Relaxed structures from a DFT study of an adlayer of P(CH3)3 on Al-terminated θ-CuAl2(001)

They can include metastable forms and reference structures, such as a clean host or a free molecule. Learned potentials proposed many of the starting structures, and made any amorphous part.

A slab (Al64C3Cu24H9P), relaxed in rev-vdW-DF2 with the first 48 atoms held:
101
Lattice="12.0884 0 0 0 12.0884 0 0 0 25" pbc="T T F"
Al 3.979 0.957 6
Al 10.023 0.957 6
Al 0.957 2.065 6
Al 7.001 2.065 6
Al 5.088 3.979 6
Al 11.132 3.979 6
Al 2.065 5.088 6
Al 8.11 5.088 6
Al 3.979 7.001 6
Al 10.023 7.001 6
Al 0.957 8.11 6
Al 7.001 8.11 6
Al 5.088 10.023 6
Al 11.132 10.023 6
Al 2.065 11.132 6
Al 8.11 11.132 6
Cu 0 0 7.218
Cu 6.044 0 7.218
Cu 3.022 3.022 7.218
Cu 9.066 3.022 7.218
Cu 0 6.044 7.218
Cu 6.044 6.044 7.218
Cu 3.022 9.066 7.218
Cu 9.066 9.066 7.218
Al 2.065 0.957 8.435
Al 8.11 0.957 8.435
Al 5.088 2.065 8.435
Al 11.132 2.065 8.435
Al 0.957 3.979 8.435
Al 7.001 3.979 8.435
Al 3.979 5.088 8.435
Al 10.023 5.088 8.435
Al 2.065 7.001 8.435
Al 8.11 7.001 8.435
Al 5.088 8.11 8.435
Al 11.132 8.11 8.435
Al 0.957 10.023 8.435
Al 7.001 10.023 8.435
Al 3.979 11.132 8.435
Al 10.023 11.132 8.435
Cu 0 0 9.653
Cu 6.044 0 9.653
Cu 3.022 3.022 9.653
Cu 9.066 3.022 9.653
Cu 0 6.044 9.653
Cu 6.044 6.044 9.653
Cu 3.022 9.066 9.653
Cu 9.066 9.066 9.653
Al 3.969 0.942 10.803
Al 10.023 0.943 10.824
Al 0.939 2.091 10.804
Al 6.991 2.077 10.82
Al 5.097 3.972 10.824
Al 11.135 3.979 10.818
Al 2.072 5.115 10.816
Al 8.124 5.105 10.815
Al 3.962 7.003 10.823
Al 10.023 7.002 10.841
Al 0.95 8.13 10.791
Al 6.999 8.118 10.817
Al 5.107 10.012 10.809
Al 11.154 10.016 10.795
Al 2.067 11.131 10.837
Al 8.135 11.14 10.817
Cu 0.028 0.001 12.136
Cu 6.074 0.003 12.12
Cu 9.062 3.021 12.123
Cu 3.024 3.056 12.121
Cu 6.037 6.044 12.125
Cu 12.078 6.06 12.123
Cu 3.021 9.094 12.134
Cu 9.087 9.061 12.127
Al 2.138 0.955 13.041
Al 11.286 8.255 13.032
Al 8.179 0.905 13.094
Al 5.102 2.08 13.113
Al 11.156 2.101 13.104
Al 6.958 3.94 13.098
Al 0.918 3.965 13.097
Al 9.986 5.114 13.113
Al 3.909 5.174 13.091
Al 2.041 7.039 13.13
Al 8.133 6.97 13.113
Al 5.124 8.144 13.098
Al 6.991 9.99 13.1
Al 10.045 11.133 13.117
Al 3.993 11.183 13.08
Al 1.068 10.137 13.306
P 1.325 10.428 15.754
H 0.537 0.607 16.119
H 3.695 10.025 16.112
H 2.317 0.522 16.155
H 2.756 8.513 16.168
H 11.064 10.175 16.315
H 11.916 8.614 16.354
C 1.395 0.021 16.48
C 2.767 9.567 16.483
C 11.992 9.675 16.63
H 2.74 9.623 17.582
H 1.369 12.057 17.579
H 0.022 9.768 17.72

A slab (Al64C3Cu24H9P), relaxed in rev-vdW-DF2 with the first 48 atoms held:
101
Lattice="12.0884 0 0 0 12.0884 0 0 0 25" pbc="T T F"
Al 3.979 0.957 6
Al 10.023 0.957 6
Al 0.957 2.065 6
Al 7.001 2.065 6
Al 5.088 3.979 6
Al 11.132 3.979 6
Al 2.065 5.088 6
Al 8.11 5.088 6
Al 3.979 7.001 6
Al 10.023 7.001 6
Al 0.957 8.11 6
Al 7.001 8.11 6
Al 5.088 10.023 6
Al 11.132 10.023 6
Al 2.065 11.132 6
Al 8.11 11.132 6
Cu 0 0 7.218
Cu 6.044 0 7.218
Cu 3.022 3.022 7.218
Cu 9.066 3.022 7.218
Cu 0 6.044 7.218
Cu 6.044 6.044 7.218
Cu 3.022 9.066 7.218
Cu 9.066 9.066 7.218
Al 2.065 0.957 8.435
Al 8.11 0.957 8.435
Al 5.088 2.065 8.435
Al 11.132 2.065 8.435
Al 0.957 3.979 8.435
Al 7.001 3.979 8.435
Al 3.979 5.088 8.435
Al 10.023 5.088 8.435
Al 2.065 7.001 8.435
Al 8.11 7.001 8.435
Al 5.088 8.11 8.435
Al 11.132 8.11 8.435
Al 0.957 10.023 8.435
Al 7.001 10.023 8.435
Al 3.979 11.132 8.435
Al 10.023 11.132 8.435
Cu 0 0 9.653
Cu 6.044 0 9.653
Cu 3.022 3.022 9.653
Cu 9.066 3.022 9.653
Cu 0 6.044 9.653
Cu 6.044 6.044 9.653
Cu 3.022 9.066 9.653
Cu 9.066 9.066 9.653
Al 3.967 0.946 10.804
Al 10.025 0.94 10.824
Al 0.944 2.087 10.807
Al 6.993 2.075 10.823
Al 5.098 3.97 10.822
Al 11.138 3.977 10.817
Al 2.073 5.115 10.817
Al 8.125 5.102 10.815
Al 3.963 7.002 10.824
Al 10.023 7 10.839
Al 0.951 8.131 10.793
Al 7 8.114 10.817
Al 5.111 10.008 10.805
Al 11.152 10.017 10.792
Al 2.066 11.133 10.837
Al 8.137 11.139 10.817
Cu 0.029 0 12.135
Cu 6.078 0.002 12.121
Cu 9.064 3.015 12.124
Cu 3.025 3.054 12.121
Cu 6.039 6.041 12.124
Cu 12.081 6.063 12.125
Cu 3.023 9.095 12.135
Cu 9.084 9.057 12.124
Al 11.278 8.258 13.029
Al 8.196 0.887 13.09
Al 2.127 0.965 13.065
Al 5.102 2.079 13.114
Al 11.164 2.102 13.099
Al 6.96 3.937 13.098
Al 0.922 3.968 13.1
Al 9.989 5.111 13.112
Al 3.915 5.169 13.091
Al 2.051 7.036 13.13
Al 8.134 6.966 13.112
Al 5.124 8.139 13.1
Al 6.99 9.986 13.099
Al 10.063 11.11 13.133
Al 3.984 11.197 13.055
Al 1.067 10.131 13.305
P 1.35 10.402 15.753
H 11.903 0.151 16.142
H 1.506 0.71 16.125
H 3.383 9.127 16.115
H 3.7 10.88 16.142
H 0.582 8.175 16.341
H 11.333 9.348 16.346
C 3.006 10.095 16.473
C 0.835 12.003 16.477
C 0.294 9.194 16.637
H 2.955 10.088 17.573
H 0.861 11.959 17.577
H 0.397 9.307 17.727

A slab (Al64C3Cu24H9P), relaxed in rev-vdW-DF2 with the first 48 atoms held:
101
Lattice="12.0884 0 0 0 12.0884 0 0 0 25" pbc="T T F"
Al 3.979 0.957 6
Al 10.023 0.957 6
Al 0.957 2.065 6
Al 7.001 2.065 6
Al 5.088 3.979 6
Al 11.132 3.979 6
Al 2.065 5.088 6
Al 8.11 5.088 6
Al 3.979 7.001 6
Al 10.023 7.001 6
Al 0.957 8.11 6
Al 7.001 8.11 6
Al 5.088 10.023 6
Al 11.132 10.023 6
Al 2.065 11.132 6
Al 8.11 11.132 6
Cu 0 0 7.218
Cu 6.044 0 7.218
Cu 3.022 3.022 7.218
Cu 9.066 3.022 7.218
Cu 0 6.044 7.218
Cu 6.044 6.044 7.218
Cu 3.022 9.066 7.218
Cu 9.066 9.066 7.218
Al 2.065 0.957 8.435
Al 8.11 0.957 8.435
Al 5.088 2.065 8.435
Al 11.132 2.065 8.435
Al 0.957 3.979 8.435
Al 7.001 3.979 8.435
Al 3.979 5.088 8.435
Al 10.023 5.088 8.435
Al 2.065 7.001 8.435
Al 8.11 7.001 8.435
Al 5.088 8.11 8.435
Al 11.132 8.11 8.435
Al 0.957 10.023 8.435
Al 7.001 10.023 8.435
Al 3.979 11.132 8.435
Al 10.023 11.132 8.435
Cu 0 0 9.653
Cu 6.044 0 9.653
Cu 3.022 3.022 9.653
Cu 9.066 3.022 9.653
Cu 0 6.044 9.653
Cu 6.044 6.044 9.653
Cu 3.022 9.066 9.653
Cu 9.066 9.066 9.653
Al 3.98 0.94 10.823
Al 10.011 0.946 10.805
Al 0.948 2.076 10.823
Al 6.987 2.088 10.807
Al 5.093 3.978 10.817
Al 11.142 3.97 10.822
Al 2.08 5.103 10.815
Al 8.117 5.115 10.817
Al 3.978 7 10.839
Al 10.007 7.003 10.824
Al 0.955 8.115 10.817
Al 6.995 8.13 10.793
Al 5.109 10.017 10.792
Al 11.154 10.009 10.807
Al 2.092 11.139 10.817
Al 8.11 11.134 10.837
Cu 0.033 0.003 12.121
Cu 6.072 0.001 12.133
Cu 3.019 3.017 12.124
Cu 9.069 3.054 12.121
Cu 12.082 6.042 12.124
Cu 6.036 6.062 12.125
Cu 3.039 9.058 12.124
Cu 9.066 9.096 12.136
Al 5.234 8.258 13.028
Al 2.15 0.89 13.09
Al 8.168 0.965 13.066
Al 5.118 2.103 13.098
Al 11.147 2.081 13.114
Al 0.916 3.939 13.098
Al 6.966 3.968 13.099
Al 3.944 5.111 13.112
Al 9.958 5.169 13.091
Al 2.089 6.966 13.112
Al 8.094 7.036 13.13
Al 11.166 8.139 13.101
Al 0.944 9.986 13.098
Al 4.017 11.112 13.131
Al 10.027 11.198 13.056
Al 7.109 10.133 13.303
P 7.375 10.409 15.752
H 5.823 0.154 16.1
H 7.513 0.716 16.137
H 9.414 9.153 16.144
H 9.721 10.909 16.139
H 6.624 8.172 16.326
H 5.277 9.334 16.338
C 9.03 10.126 16.484
C 6.832 12.006 16.466
C 6.327 9.187 16.629
H 8.978 10.139 17.584
H 6.825 11.958 17.566
H 6.429 9.293 17.72

A slab (Al64C3Cu24H9P), relaxed in rev-vdW-DF2 with the first 48 atoms held:
101
Lattice="12.0884 0 0 0 12.0884 0 0 0 25" pbc="T T F"
Al 3.979 0.957 6
Al 10.023 0.957 6
Al 0.957 2.065 6
Al 7.001 2.065 6
Al 5.088 3.979 6
Al 11.132 3.979 6
Al 2.065 5.088 6
Al 8.11 5.088 6
Al 3.979 7.001 6
Al 10.023 7.001 6
Al 0.957 8.11 6
Al 7.001 8.11 6
Al 5.088 10.023 6
Al 11.132 10.023 6
Al 2.065 11.132 6
Al 8.11 11.132 6
Cu 0 0 7.218
Cu 6.044 0 7.218
Cu 3.022 3.022 7.218
Cu 9.066 3.022 7.218
Cu 0 6.044 7.218
Cu 6.044 6.044 7.218
Cu 3.022 9.066 7.218
Cu 9.066 9.066 7.218
Al 2.065 0.957 8.435
Al 8.11 0.957 8.435
Al 5.088 2.065 8.435
Al 11.132 2.065 8.435
Al 0.957 3.979 8.435
Al 7.001 3.979 8.435
Al 3.979 5.088 8.435
Al 10.023 5.088 8.435
Al 2.065 7.001 8.435
Al 8.11 7.001 8.435
Al 5.088 8.11 8.435
Al 11.132 8.11 8.435
Al 0.957 10.023 8.435
Al 7.001 10.023 8.435
Al 3.979 11.132 8.435
Al 10.023 11.132 8.435
Cu 0 0 9.653
Cu 6.044 0 9.653
Cu 3.022 3.022 9.653
Cu 9.066 3.022 9.653
Cu 0 6.044 9.653
Cu 6.044 6.044 9.653
Cu 3.022 9.066 9.653
Cu 9.066 9.066 9.653
Al 10.002 0.945 10.808
Al 3.957 0.951 10.794
Al 0.955 2.066 10.837
Al 6.974 2.073 10.817
Al 5.086 3.963 10.824
Al 11.142 3.967 10.804
Al 2.081 5.111 10.805
Al 8.119 5.099 10.821
Al 3.974 7 10.817
Al 10.014 6.994 10.824
Al 0.95 8.138 10.817
Al 6.986 8.126 10.815
Al 5.088 10.023 10.84
Al 11.149 10.025 10.824
Al 8.111 11.139 10.817
Al 2.072 11.152 10.791
Cu 0 0.029 12.134
Cu 2.993 3.023 12.136
Cu 9.035 3.025 12.12
Cu 6.048 6.04 12.123
Cu 12.086 6.078 12.121
Cu 3.032 9.083 12.124
Cu 9.074 9.065 12.125
Cu 6.025 12.081 12.126
Al 3.828 11.278 13.028
Al 8.12 0.923 13.1
Al 5.055 2.055 13.127
Al 11.122 2.125 13.069
Al 6.923 3.918 13.091
Al 0.89 3.983 13.053
Al 3.95 5.123 13.101
Al 10.007 5.103 13.112
Al 2.102 6.989 13.098
Al 8.15 6.962 13.098
Al 5.123 8.134 13.112
Al 11.203 8.198 13.09
Al 6.978 9.99 13.112
Al 0.981 10.065 13.133
Al 9.986 11.166 13.098
Al 1.956 1.067 13.305
P 1.689 1.34 15.755
H 11.374 1.349 16.116
H 2.837 3.447 16.125
H 12.036 11.784 16.137
H 1.066 3.651 16.167
H 3.958 0.7 16.341
H 2.864 11.384 16.336
C 0.12 0.728 16.474
C 1.897 3.005 16.487
C 2.957 0.35 16.633
H 0.158 0.756 17.573
H 1.916 2.945 17.586
H 2.837 0.441 17.724

A slab (Al64C3Cu24H9P), relaxed in rev-vdW-DF2 with the first 48 atoms held:
101
Lattice="12.0884 0 0 0 12.0884 0 0 0 25" pbc="T T F"
Al 3.979 0.957 6
Al 10.023 0.957 6
Al 0.957 2.065 6
Al 7.001 2.065 6
Al 5.088 3.979 6
Al 11.132 3.979 6
Al 2.065 5.088 6
Al 8.11 5.088 6
Al 3.979 7.001 6
Al 10.023 7.001 6
Al 0.957 8.11 6
Al 7.001 8.11 6
Al 5.088 10.023 6
Al 11.132 10.023 6
Al 2.065 11.132 6
Al 8.11 11.132 6
Cu 0 0 7.218
Cu 6.044 0 7.218
Cu 3.022 3.022 7.218
Cu 9.066 3.022 7.218
Cu 0 6.044 7.218
Cu 6.044 6.044 7.218
Cu 3.022 9.066 7.218
Cu 9.066 9.066 7.218
Al 2.065 0.957 8.435
Al 8.11 0.957 8.435
Al 5.088 2.065 8.435
Al 11.132 2.065 8.435
Al 0.957 3.979 8.435
Al 7.001 3.979 8.435
Al 3.979 5.088 8.435
Al 10.023 5.088 8.435
Al 2.065 7.001 8.435
Al 8.11 7.001 8.435
Al 5.088 8.11 8.435
Al 11.132 8.11 8.435
Al 0.957 10.023 8.435
Al 7.001 10.023 8.435
Al 3.979 11.132 8.435
Al 10.023 11.132 8.435
Cu 0 0 9.653
Cu 6.044 0 9.653
Cu 3.022 3.022 9.653
Cu 9.066 3.022 9.653
Cu 0 6.044 9.653
Cu 6.044 6.044 9.653
Cu 3.022 9.066 9.653
Cu 9.066 9.066 9.653
Al 3.969 0.941 10.803
Al 10.022 0.945 10.823
Al 0.937 2.092 10.803
Al 6.99 2.078 10.819
Al 5.097 3.972 10.823
Al 11.134 3.98 10.819
Al 2.073 5.114 10.816
Al 8.125 5.106 10.815
Al 3.963 7.003 10.823
Al 10.024 7.003 10.842
Al 0.95 8.129 10.791
Al 6.998 8.119 10.817
Al 5.105 10.013 10.811
Al 11.155 10.016 10.796
Al 2.067 11.13 10.836
Al 8.134 11.141 10.816
Cu 0.026 0.003 12.136
Cu 6.072 0.002 12.12
Cu 9.061 3.022 12.122
Cu 3.024 3.055 12.121
Cu 6.038 6.045 12.125
Cu 12.078 6.06 12.123
Cu 3.019 9.093 12.135
Cu 9.088 9.062 12.128
Al 2.139 0.953 13.036
Al 11.29 8.256 13.035
Al 8.172 0.911 13.097
Al 5.102 2.08 13.112
Al 11.155 2.101 13.105
Al 6.958 3.941 13.097
Al 0.918 3.964 13.097
Al 9.987 5.115 13.113
Al 3.913 5.17 13.092
Al 2.045 7.033 13.124
Al 8.133 6.971 13.112
Al 5.123 8.144 13.099
Al 6.99 9.99 13.101
Al 10.037 11.141 13.11
Al 3.994 11.179 13.085
Al 1.068 10.142 13.306
P 1.31 10.44 15.755
H 0.781 0.692 16.127
H 3.614 9.763 16.11
H 2.541 0.405 16.171
H 2.505 8.373 16.189
H 11.689 8.813 16.333
H 11.032 10.467 16.298
C 1.566 0.011 16.489
C 2.64 9.422 16.491
C 11.89 9.856 16.617
H 2.627 9.494 17.589
H 1.527 12.045 17.588
H 12.009 9.93 17.708

A slab (Al64C6Cu24H18P2), relaxed in rev-vdW-DF2 with the first 48 atoms held:
114
Lattice="12.0884 0 0 0 12.0884 0 0 0 25" pbc="T T F"
Al 3.979 0.957 6
Al 10.023 0.957 6
Al 0.957 2.065 6
Al 7.001 2.065 6
Al 5.088 3.979 6
Al 11.132 3.979 6
Al 2.065 5.088 6
Al 8.11 5.088 6
Al 3.979 7.001 6
Al 10.023 7.001 6
Al 0.957 8.11 6
Al 7.001 8.11 6
Al 5.088 10.023 6
Al 11.132 10.023 6
Al 2.065 11.132 6
Al 8.11 11.132 6
Cu 0 0 7.218
Cu 6.044 0 7.218
Cu 3.022 3.022 7.218
Cu 9.066 3.022 7.218
Cu 0 6.044 7.218
Cu 6.044 6.044 7.218
Cu 3.022 9.066 7.218
Cu 9.066 9.066 7.218
Al 2.065 0.957 8.435
Al 8.11 0.957 8.435
Al 5.088 2.065 8.435
Al 11.132 2.065 8.435
Al 0.957 3.979 8.435
Al 7.001 3.979 8.435
Al 3.979 5.088 8.435
Al 10.023 5.088 8.435
Al 2.065 7.001 8.435
Al 8.11 7.001 8.435
Al 5.088 8.11 8.435
Al 11.132 8.11 8.435
Al 0.957 10.023 8.435
Al 7.001 10.023 8.435
Al 3.979 11.132 8.435
Al 10.023 11.132 8.435
Cu 0 0 9.653
Cu 6.044 0 9.653
Cu 3.022 3.022 9.653
Cu 9.066 3.022 9.653
Cu 0 6.044 9.653
Cu 6.044 6.044 9.653
Cu 3.022 9.066 9.653
Cu 9.066 9.066 9.653
Al 3.949 0.945 10.796
Al 10.013 0.949 10.807
Al 0.933 2.071 10.819
Al 7 2.068 10.833
Al 5.094 3.968 10.803
Al 11.133 3.968 10.825
Al 2.075 5.107 10.822
Al 8.141 5.125 10.8
Al 3.972 6.999 10.83
Al 10.039 7.022 10.847
Al 0.943 8.138 10.795
Al 7.012 8.13 10.821
Al 5.124 10.015 10.809
Al 11.137 10.03 10.824
Al 2.054 11.129 10.835
Al 8.129 11.151 10.796
Cu 6.07 0.032 12.128
Cu 2.989 3.046 12.117
Cu 9.043 3.027 12.132
Cu 0.006 6.057 12.125
Cu 6.048 6.075 12.118
Cu 3.045 9.082 12.128
Cu 9.093 9.084 12.128
Cu 0.003 12.065 12.15
Al 6.92 3.967 13.022
Al 3.961 11.21 13.025
Al 2.084 0.963 13.104
Al 5.059 2.111 13.076
Al 11.099 2.051 13.135
Al 0.873 3.929 13.091
Al 3.963 5.119 13.117
Al 10.001 5.127 13.112
Al 2.105 6.986 13.087
Al 8.149 6.989 13.113
Al 5.179 8.194 13.09
Al 11.274 8.252 13.055
Al 7.047 10.068 13.14
Al 9.9 11.257 13.06
Al 8.028 1.064 13.292
Al 1.087 10.092 13.286
P 7.673 1.466 15.727
P 1.479 10.191 15.739
H 5.281 1.226 16.057
H 6.79 3.704 16.083
H 8.572 3.699 16.057
H 3.853 9.786 16.052
H 6.119 11.742 16.141
H 0.665 0.339 16.211
H 1.66 7.81 16.184
H 3.454 11.519 16.194
H 12.057 8.359 16.262
H 11.451 11.214 16.278
C 6.169 0.709 16.449
H 9.975 1.1 16.391
C 7.683 3.162 16.423
H 9.034 11.676 16.428
C 1 8.614 16.544
C 3.131 10.506 16.468
C 0.403 11.419 16.566
C 9.012 0.657 16.683
H 6.183 0.776 17.548
H 7.699 3.128 17.524
H 1.082 8.694 17.639
H 3.099 10.405 17.565
H 0.501 11.367 17.661
H 8.859 0.78 17.767

A slab (Al64C6Cu24H18P2), relaxed in rev-vdW-DF2 with the first 48 atoms held:
114
Lattice="12.0884 0 0 0 12.0884 0 0 0 25" pbc="T T F"
Al 3.979 0.957 6
Al 10.023 0.957 6
Al 0.957 2.065 6
Al 7.001 2.065 6
Al 5.088 3.979 6
Al 11.132 3.979 6
Al 2.065 5.088 6
Al 8.11 5.088 6
Al 3.979 7.001 6
Al 10.023 7.001 6
Al 0.957 8.11 6
Al 7.001 8.11 6
Al 5.088 10.023 6
Al 11.132 10.023 6
Al 2.065 11.132 6
Al 8.11 11.132 6
Cu 0 0 7.218
Cu 6.044 0 7.218
Cu 3.022 3.022 7.218
Cu 9.066 3.022 7.218
Cu 0 6.044 7.218
Cu 6.044 6.044 7.218
Cu 3.022 9.066 7.218
Cu 9.066 9.066 7.218
Al 2.065 0.957 8.435
Al 8.11 0.957 8.435
Al 5.088 2.065 8.435
Al 11.132 2.065 8.435
Al 0.957 3.979 8.435
Al 7.001 3.979 8.435
Al 3.979 5.088 8.435
Al 10.023 5.088 8.435
Al 2.065 7.001 8.435
Al 8.11 7.001 8.435
Al 5.088 8.11 8.435
Al 11.132 8.11 8.435
Al 0.957 10.023 8.435
Al 7.001 10.023 8.435
Al 3.979 11.132 8.435
Al 10.023 11.132 8.435
Cu 0 0 9.653
Cu 6.044 0 9.653
Cu 3.022 3.022 9.653
Cu 9.066 3.022 9.653
Cu 0 6.044 9.653
Cu 6.044 6.044 9.653
Cu 3.022 9.066 9.653
Cu 9.066 9.066 9.653
Al 3.959 0.943 10.796
Al 10.011 0.95 10.806
Al 0.922 2.087 10.804
Al 6.995 2.071 10.833
Al 5.091 3.973 10.812
Al 11.122 3.975 10.828
Al 2.07 5.115 10.823
Al 8.132 5.122 10.804
Al 3.964 7.007 10.833
Al 10.032 7.016 10.844
Al 0.946 8.133 10.788
Al 7.005 8.136 10.819
Al 5.114 10.025 10.817
Al 11.144 10.028 10.825
Al 2.06 11.13 10.834
Al 8.13 11.151 10.797
Cu 6.071 0.031 12.127
Cu 9.034 3.026 12.133
Cu 2.992 3.061 12.117
Cu 6.035 6.079 12.123
Cu 12.083 6.051 12.121
Cu 3.034 9.092 12.132
Cu 9.099 9.081 12.129
Cu 0.006 12.079 12.141
Al 2.118 0.953 13.037
Al 6.916 3.97 13.036
Al 11.288 8.237 13.048
Al 5.06 2.108 13.082
Al 11.089 2.054 13.137
Al 0.866 3.927 13.086
Al 9.989 5.123 13.116
Al 3.919 5.165 13.103
Al 2.048 7.034 13.128
Al 8.142 6.99 13.111
Al 5.173 8.206 13.086
Al 7.051 10.068 13.139
Al 3.984 11.19 13.074
Al 9.911 11.259 13.053
Al 8.031 1.053 13.286
Al 1.068 10.115 13.283
P 7.697 1.376 15.733
P 1.351 10.415 15.734
H 0.575 0.6 16.105
H 5.304 1.118 16.061
H 6.821 3.607 16.128
H 8.603 3.597 16.111
H 2.788 8.504 16.147
H 3.719 10.018 16.091
H 6.149 11.639 16.127
H 2.349 0.499 16.166
H 11.09 10.127 16.272
C 6.195 0.602 16.448
H 10.007 0.977 16.358
H 11.969 8.587 16.358
H 9.05 11.563 16.389
C 1.42 0.002 16.478
C 7.712 3.058 16.464
C 2.794 9.556 16.467
C 12.022 9.654 16.616
C 9.043 0.54 16.66
H 6.211 0.657 17.548
H 7.722 3.004 17.564
H 2.769 9.611 17.566
H 1.378 12.033 17.578
H 8.908 0.65 17.747
H 0.032 9.773 17.706

A slab (Al64C6Cu24H18P2), relaxed in rev-vdW-DF2 with the first 48 atoms held:
114
Lattice="12.0884 0 0 0 12.0884 0 0 0 25" pbc="T T F"
Al 3.979 0.957 6
Al 10.023 0.957 6
Al 0.957 2.065 6
Al 7.001 2.065 6
Al 5.088 3.979 6
Al 11.132 3.979 6
Al 2.065 5.088 6
Al 8.11 5.088 6
Al 3.979 7.001 6
Al 10.023 7.001 6
Al 0.957 8.11 6
Al 7.001 8.11 6
Al 5.088 10.023 6
Al 11.132 10.023 6
Al 2.065 11.132 6
Al 8.11 11.132 6
Cu 0 0 7.218
Cu 6.044 0 7.218
Cu 3.022 3.022 7.218
Cu 9.066 3.022 7.218
Cu 0 6.044 7.218
Cu 6.044 6.044 7.218
Cu 3.022 9.066 7.218
Cu 9.066 9.066 7.218
Al 2.065 0.957 8.435
Al 8.11 0.957 8.435
Al 5.088 2.065 8.435
Al 11.132 2.065 8.435
Al 0.957 3.979 8.435
Al 7.001 3.979 8.435
Al 3.979 5.088 8.435
Al 10.023 5.088 8.435
Al 2.065 7.001 8.435
Al 8.11 7.001 8.435
Al 5.088 8.11 8.435
Al 11.132 8.11 8.435
Al 0.957 10.023 8.435
Al 7.001 10.023 8.435
Al 3.979 11.132 8.435
Al 10.023 11.132 8.435
Cu 0 0 9.653
Cu 6.044 0 9.653
Cu 3.022 3.022 9.653
Cu 9.066 3.022 9.653
Cu 0 6.044 9.653
Cu 6.044 6.044 9.653
Cu 3.022 9.066 9.653
Cu 9.066 9.066 9.653
Al 3.967 0.962 10.825
Al 9.995 0.959 10.816
Al 0.962 2.064 10.834
Al 6.981 2.084 10.797
Al 5.099 3.971 10.807
Al 11.151 3.966 10.796
Al 2.099 5.109 10.804
Al 8.115 5.092 10.833
Al 3.988 6.997 10.828
Al 10.02 6.995 10.813
Al 0.952 8.138 10.823
Al 6.979 8.143 10.804
Al 5.079 10.038 10.843
Al 11.146 10.03 10.833
Al 2.076 11.155 10.788
Al 8.105 11.157 10.819
Cu 6.011 0.013 12.129
Cu 12.075 0.026 12.132
Cu 3.016 3.013 12.141
Cu 9.039 3.053 12.127
Cu 6.076 6.048 12.133
Cu 0.029 6.083 12.117
Cu 3.027 9.073 12.121
Cu 9.075 9.1 12.123
Al 0.905 3.977 13.039
Al 8.195 6.991 13.036
Al 3.823 11.26 13.047
Al 8.059 0.999 13.138
Al 11.127 2.126 13.071
Al 5.198 2.191 13.054
Al 4.019 5.078 13.135
Al 10.051 5.128 13.085
Al 2.154 6.95 13.086
Al 5.121 8.145 13.116
Al 11.193 8.189 13.102
Al 6.969 10.012 13.111
Al 0.975 10.058 13.13
Al 9.938 11.227 13.086
Al 1.954 1.048 13.283
Al 7.077 4.075 13.285
P 1.667 1.352 15.733
P 7.405 4.393 15.735
H 11.371 1.068 16.093
H 8.908 2.534 16.133
H 2.539 3.592 16.089
H 9.789 4.079 16.063
H 6.542 6.629 16.116
H 8.323 6.604 16.139
H 0.142 11.599 16.146
H 0.762 3.565 16.16
H 3.999 0.962 16.284
H 6.001 2.523 16.375
H 5.086 4.05 16.357
H 3.053 11.55 16.363
C 0.185 0.562 16.467
C 1.672 3.032 16.47
C 8.887 3.586 16.452
C 7.421 6.071 16.471
C 3.046 0.53 16.622
C 6.037 3.585 16.655
H 0.214 0.615 17.566
H 1.718 2.978 17.569
H 8.874 3.644 17.551
H 7.406 6.015 17.57
H 2.946 0.651 17.712
H 6.176 3.684 17.742

A slab (Al64C6Cu24H18P2), relaxed in rev-vdW-DF2 with the first 48 atoms held:
114
Lattice="12.0884 0 0 0 12.0884 0 0 0 25" pbc="T T F"
Al 3.979 0.957 6
Al 10.023 0.957 6
Al 0.957 2.065 6
Al 7.001 2.065 6
Al 5.088 3.979 6
Al 11.132 3.979 6
Al 2.065 5.088 6
Al 8.11 5.088 6
Al 3.979 7.001 6
Al 10.023 7.001 6
Al 0.957 8.11 6
Al 7.001 8.11 6
Al 5.088 10.023 6
Al 11.132 10.023 6
Al 2.065 11.132 6
Al 8.11 11.132 6
Cu 0 0 7.218
Cu 6.044 0 7.218
Cu 3.022 3.022 7.218
Cu 9.066 3.022 7.218
Cu 0 6.044 7.218
Cu 6.044 6.044 7.218
Cu 3.022 9.066 7.218
Cu 9.066 9.066 7.218
Al 2.065 0.957 8.435
Al 8.11 0.957 8.435
Al 5.088 2.065 8.435
Al 11.132 2.065 8.435
Al 0.957 3.979 8.435
Al 7.001 3.979 8.435
Al 3.979 5.088 8.435
Al 10.023 5.088 8.435
Al 2.065 7.001 8.435
Al 8.11 7.001 8.435
Al 5.088 8.11 8.435
Al 11.132 8.11 8.435
Al 0.957 10.023 8.435
Al 7.001 10.023 8.435
Al 3.979 11.132 8.435
Al 10.023 11.132 8.435
Cu 0 0 9.653
Cu 6.044 0 9.653
Cu 3.022 3.022 9.653
Cu 9.066 3.022 9.653
Cu 0 6.044 9.653
Cu 6.044 6.044 9.653
Cu 3.022 9.066 9.653
Cu 9.066 9.066 9.653
Al 3.965 0.956 10.811
Al 0.95 2.091 10.795
Al 7.007 2.068 10.825
Al 5.114 3.96 10.808
Al 11.153 3.977 10.796
Al 2.065 5.103 10.83
Al 8.144 5.104 10.812
Al 3.964 7 10.81
Al 0.949 8.135 10.795
Al 7.006 8.113 10.824
Al 5.113 10.005 10.809
Al 11.153 10.021 10.796
Al 2.065 11.147 10.831
Al 8.143 11.149 10.812
Al 10.041 0.961 10.852
Al 10.041 7.004 10.851
Cu 0.019 0.016 12.14
Cu 9.086 3.014 12.125
Cu 3.03 3.068 12.13
Cu 6.075 6.042 12.117
Cu 0.019 6.059 12.14
Cu 3.028 9.113 12.13
Cu 9.084 9.058 12.124
Cu 6.075 12.086 12.117
Al 3.966 5.182 13.035
Al 3.967 11.225 13.038
Al 8.172 0.907 13.112
Al 2.095 0.999 13.086
Al 5.107 2.071 13.122
Al 11.281 2.228 13.053
Al 6.976 3.928 13.09
Al 10.03 5.09 13.109
Al 2.095 7.045 13.086
Al 8.172 6.951 13.112
Al 5.106 8.116 13.121
Al 11.276 8.268 13.052
Al 6.976 9.973 13.09
Al 10.029 11.133 13.108
Al 1.078 4.102 13.29
Al 1.071 10.142 13.287
P 1.362 4.382 15.744
P 1.331 10.423 15.742
H 11.943 0.258 15.899
H 11.936 6.271 15.939
H 3.033 0.037 16.147
H 3.024 6.127 16.136
H 2.073 2.129 16.295
H 3.72 4.502 16.285
H 11.117 4.732 16.27
H 1.968 8.153 16.315
H 3.689 10.483 16.294
H 11.093 10.832 16.26
H 0.299 2.304 16.366
H 0.199 8.381 16.359
C 12.025 11.39 16.433
C 2.845 5.12 16.537
C 12.037 5.306 16.454
C 2.828 11.122 16.544
C 1.252 2.781 16.628
C 1.163 8.831 16.633
H 0.076 5.464 17.536
H 0.067 11.566 17.512
H 2.724 5.159 17.631
H 2.703 11.161 17.638
H 1.31 2.923 17.718
H 1.21 8.978 17.723
